Relaxed structures: Pm-3m KMgH3(110) on Pnma LaCrO3(100)

2 cells of KMgH3(110) on 1 of LaCrO3(100), with [1-10] along [001]; the film is strained by −1.9% and −2.6% in the plane and +0.7% along its normal. The learned potential PET-MAD placed the film on the substrate, for up to three pairs of terminations. DFT then relaxed up to 6 Å on each side of the interface, with the rest of the substrate held and the rest of the film rigid, and the same atoms of each slab alone.

The interface (14 Cr, 42 H, 14 K, 14 La, 14 Mg and 42 O atoms), relaxed in r2SCAN+rVV10:
140
Lattice="5.5128 0 0 0 7.74 0 0 0 51.84" pbc="T T F"
O 3.784 0.079 6.738
O 3.779 3.79 6.737
O 0.411 1.936 7.574
La 2.916 5.806 7.596
Cr 5.374 0.075 7.775
La 2.815 1.937 7.802
Cr 5.372 3.796 7.774
O 5.368 5.802 7.757
O 1.535 4.082 8.855
O 1.533 7.529 8.852
O 4.346 0.261 9.368
O 4.344 3.605 9.367
La 0.088 5.804 10.303
O 3.11 5.805 10.437
Cr 2.759 0.011 10.46
O 2.404 1.934 10.456
Cr 2.759 3.859 10.461
La 0 1.935 10.65
O 1.263 4.156 11.715
O 1.264 7.452 11.715
O 4.004 0.288 11.998
O 4.004 3.582 11.998
La 2.73 5.805 13.123
Cr 0 0 13.234
O 0.384 1.935 13.191
Cr 0 3.87 13.234
La 2.783 1.935 13.345
O 5.129 5.805 13.277
O 1.509 4.158 14.47
O 1.509 7.452 14.47
O 4.266 0.288 14.733
O 4.266 3.582 14.733
O 2.372 1.935 15.926
La 0.026 5.805 15.858
Cr 2.756 0 15.969
Cr 2.756 3.87 15.969
O 3.14 5.805 16.012
La 5.486 1.935 16.08
O 1.247 4.158 17.205
O 1.247 7.452 17.205
O 4.004 0.288 17.468
O 4.004 3.582 17.468
La 2.73 5.805 18.593
Cr 0 0 18.704
O 0.384 1.935 18.661
Cr 0 3.87 18.704
O 5.129 5.805 18.747
La 2.783 1.935 18.815
O 1.515 4.132 19.932
O 1.515 7.478 19.933
O 4.27 0.277 20.203
O 4.27 3.592 20.204
O 2.413 1.934 21.443
Cr 2.761 3.875 21.431
La 0.016 5.804 21.35
Cr 2.761 7.732 21.431
La 5.481 1.934 21.546
O 3.108 5.804 21.459
O 1.246 4.122 22.65
O 1.247 7.486 22.65
O 4.002 0.225 22.951
O 4.002 3.641 22.953
La 2.733 5.803 24.035
O 0.29 1.933 24.056
O 5.205 5.803 24.139
La 2.698 1.933 24.153
Cr 0.034 3.884 24.186
Cr 0.034 7.722 24.186
O 1.67 3.975 25.333
O 1.67 7.631 25.334
H 4.377 0.167 25.527
H 4.378 3.698 25.528
H 2.954 1.933 26.793
H 3.104 5.803 26.818
K 0.214 1.933 26.881
Mg 2.878 3.891 26.908
K 0.21 5.803 26.852
Mg 2.878 7.714 26.908
H 4.298 0.017 28.301
H 4.298 3.848 28.301
H 1.568 3.881 28.338
H 1.569 7.724 28.339
H 0.182 1.933 29.724
K 2.933 1.933 29.732
Mg 0.168 3.869 29.72
H 0.167 5.803 29.726
K 2.937 5.803 29.736
Mg 0.168 7.737 29.72
H 4.304 0 31.138
H 1.548 3.87 31.142
H 4.304 3.867 31.139
H 1.548 7.736 31.142
K 0.171 1.933 32.556
H 2.927 1.933 32.556
Mg 2.927 3.868 32.556
K 0.171 5.803 32.556
H 2.927 5.803 32.556
Mg 2.927 7.738 32.556
H 1.549 3.868 33.971
H 4.305 3.868 33.971
H 1.549 7.738 33.971
H 4.305 7.738 33.971
H 0.171 1.933 35.387
K 2.927 1.933 35.387
Mg 0.171 3.868 35.387
H 0.171 5.803 35.387
K 2.927 5.803 35.387
Mg 0.171 7.738 35.387
H 1.549 3.868 36.802
H 4.305 3.868 36.802
H 1.549 7.738 36.802
H 4.305 7.738 36.802
K 0.171 1.933 38.217
H 2.927 1.933 38.217
Mg 2.927 3.868 38.217
K 0.171 5.803 38.217
H 2.927 5.803 38.217
Mg 2.927 7.738 38.217
H 1.549 3.868 39.632
H 4.305 3.868 39.632
H 1.549 7.738 39.632
H 4.305 7.738 39.632
H 0.174 1.931 41.034
K 2.901 1.929 41.022
H 0.174 5.801 41.034
K 2.901 5.799 41.022
Mg 0.165 3.865 41.059
Mg 0.165 7.736 41.059
H 4.263 3.866 42.346
H 4.263 7.736 42.346
H 1.468 3.866 42.544
H 1.468 7.736 42.544
H 2.74 1.928 43.775
Mg 3.025 3.863 43.755
H 2.74 5.798 43.775
Mg 3.025 7.733 43.755
K 0.09 1.93 44.107
K 0.09 5.8 44.107
H 4.203 3.862 45.132
H 4.203 7.732 45.132

The strained slab of Pm-3m KMgH3(110) alone (42 H, 14 K and 14 Mg atoms), relaxed in r2SCAN+rVV10:
70
Lattice="5.5128 0 0 0 7.74 0 0 0 33.6" pbc="T T F"
H 4.227 0.002 7.062
H 4.227 3.869 7.061
K 0.089 1.936 8.075
K 0.09 5.806 8.065
Mg 3.031 0 8.428
H 2.743 1.936 8.377
Mg 3.031 3.871 8.427
H 2.743 5.806 8.373
H 1.46 0 9.607
H 1.46 3.872 9.606
H 4.258 0 9.838
H 4.257 3.873 9.838
Mg 0.162 0.001 11.123
H 0.167 1.937 11.134
Mg 0.162 3.872 11.123
H 0.169 5.806 11.138
K 2.899 1.937 11.164
K 2.902 5.806 11.166
H 1.555 0.003 12.528
H 1.555 3.872 12.527
H 4.311 0.002 12.565
H 4.311 3.872 12.565
Mg 2.929 0.002 13.961
K 0.172 1.937 13.961
H 2.929 1.937 13.961
Mg 2.929 3.872 13.961
K 0.172 5.807 13.961
H 2.929 5.807 13.961
H 1.551 0.002 15.376
H 4.307 0.002 15.376
H 1.551 3.872 15.376
H 4.307 3.872 15.376
Mg 0.172 0.002 16.791
H 0.172 1.937 16.791
K 2.929 1.937 16.791
Mg 0.172 3.872 16.791
H 0.172 5.807 16.791
K 2.929 5.807 16.791
H 1.551 0.002 18.206
H 4.307 0.002 18.206
H 1.551 3.872 18.206
H 4.307 3.872 18.206
Mg 2.929 0.002 19.622
K 0.172 1.937 19.622
H 2.929 1.937 19.622
Mg 2.929 3.872 19.622
K 0.172 5.807 19.622
H 2.929 5.807 19.622
H 1.551 0.002 21.037
H 4.307 0.002 21.037
H 1.551 3.872 21.037
H 4.307 3.872 21.037
H 0.175 1.935 22.439
K 2.902 1.933 22.427
H 0.175 5.805 22.439
K 2.902 5.803 22.427
Mg 0.167 3.869 22.463
Mg 0.167 7.739 22.463
H 4.265 3.869 23.75
H 4.265 7.739 23.75
H 1.47 0 23.948
H 1.47 3.87 23.948
H 2.742 1.932 25.179
Mg 3.026 3.867 25.159
H 2.742 5.802 25.179
Mg 3.026 7.737 25.159
K 0.091 1.934 25.511
K 0.091 5.804 25.511
H 4.204 3.865 26.537
H 4.204 7.735 26.537

The interface (14 Cr, 42 H, 14 K, 14 La, 14 Mg and 42 O atoms), relaxed in r2SCAN+rVV10:
140
Lattice="5.5128 0 0 0 7.74 0 0 0 51.84" pbc="T T F"
O 1.984 0.02 6.705
O 3.777 3.854 6.749
Cr 0.359 0.042 7.691
O 0.194 1.935 7.693
La 2.885 5.902 7.737
O 5.299 5.967 7.657
La 2.791 2.012 7.784
Cr 5.338 3.875 7.769
O 1.504 4.112 8.732
O 4.057 0.247 9.076
O 1.262 7.555 9.314
O 4.347 3.708 9.395
O 2.385 1.991 10.437
La 0.024 5.82 10.407
Cr 2.74 0.041 10.503
La 5.477 1.873 10.545
Cr 2.768 3.875 10.514
O 3.068 5.811 10.493
O 1.236 4.157 11.697
O 1.303 7.46 11.846
O 4.004 0.288 12.007
O 4.004 3.582 12.007
La 2.73 5.805 13.132
Cr 0 0 13.243
O 0.384 1.935 13.2
Cr 0 3.87 13.243
O 5.129 5.805 13.286
La 2.783 1.935 13.354
O 1.509 4.158 14.479
O 1.509 7.452 14.479
O 4.266 0.288 14.742
O 4.266 3.582 14.742
O 2.372 1.935 15.935
La 0.026 5.805 15.867
Cr 2.756 0 15.978
Cr 2.756 3.87 15.978
O 3.14 5.805 16.021
La 5.486 1.935 16.089
O 1.247 4.158 17.214
O 1.247 7.452 17.214
O 4.004 0.288 17.477
O 4.004 3.582 17.477
La 2.73 5.805 18.602
Cr 0 0 18.713
O 0.384 1.935 18.67
Cr 0 3.87 18.713
La 2.783 1.935 18.824
O 5.129 5.805 18.756
O 1.539 4.123 19.922
O 1.429 7.463 20.04
O 4.191 0.28 20.115
O 4.293 3.596 20.232
O 2.433 1.91 21.446
Cr 2.761 3.856 21.441
La 0.034 5.821 21.402
Cr 2.796 7.71 21.439
La 5.507 1.928 21.514
O 3.117 5.779 21.486
O 1.202 4.061 22.614
O 4.228 0.203 22.73
O 1.478 7.482 22.897
O 3.956 3.604 22.994
O 0.288 1.89 24.102
La 2.732 1.855 24.131
La 2.796 5.744 24.087
O 5.234 5.759 24.088
Cr 0.037 3.837 24.183
Cr 5.479 7.692 24.194
O 1.652 3.953 25.299
O 3.906 0.067 25.358
H 4.336 3.714 25.548
H 1.231 7.573 25.516
H 2.683 1.903 26.876
K 5.512 1.864 26.888
K 0.005 5.745 26.881
H 2.824 5.77 26.899
Mg 2.701 3.838 26.952
Mg 2.82 7.695 26.972
H 4.116 3.81 28.333
H 1.395 7.684 28.332
H 1.37 3.842 28.357
H 4.139 7.717 28.379
H 0.01 1.893 29.759
K 2.756 1.897 29.768
Mg 5.507 3.827 29.75
K 2.76 5.762 29.768
H 5.509 5.762 29.757
Mg 0.008 7.697 29.756
H 1.377 3.83 31.173
H 4.133 3.827 31.17
H 1.385 7.696 31.17
H 4.141 7.699 31.178
K 0.002 1.893 32.589
H 2.758 1.893 32.589
Mg 2.758 3.828 32.589
K 0.002 5.763 32.589
H 2.758 5.763 32.589
Mg 2.758 7.698 32.589
H 1.38 3.828 34.004
H 4.137 3.828 34.004
H 1.38 7.698 34.004
H 4.137 7.698 34.004
H 0.002 1.893 35.419
K 2.758 1.893 35.419
Mg 0.002 3.828 35.419
H 0.002 5.763 35.419
K 2.758 5.763 35.419
Mg 0.002 7.698 35.419
H 1.38 3.828 36.834
H 4.137 3.828 36.834
H 1.38 7.698 36.834
H 4.137 7.698 36.834
K 0.002 1.893 38.25
H 2.758 1.893 38.25
Mg 2.758 3.828 38.25
K 0.002 5.763 38.25
H 2.758 5.763 38.25
Mg 2.758 7.698 38.25
H 1.38 3.828 39.665
H 4.137 3.828 39.665
H 1.38 7.698 39.665
H 4.137 7.698 39.665
H 0.005 1.891 41.067
K 2.732 1.889 41.055
Mg 5.509 3.825 41.092
H 0.005 5.761 41.067
K 2.732 5.759 41.055
Mg 5.509 7.696 41.092
H 4.094 3.825 42.378
H 4.094 7.696 42.378
H 1.299 3.826 42.576
H 1.299 7.696 42.576
H 2.571 1.888 43.807
Mg 2.856 3.823 43.787
H 2.571 5.758 43.807
Mg 2.856 7.693 43.787
K 5.433 1.89 44.139
K 5.433 5.76 44.139
H 4.034 3.821 45.165
H 4.034 7.692 45.165
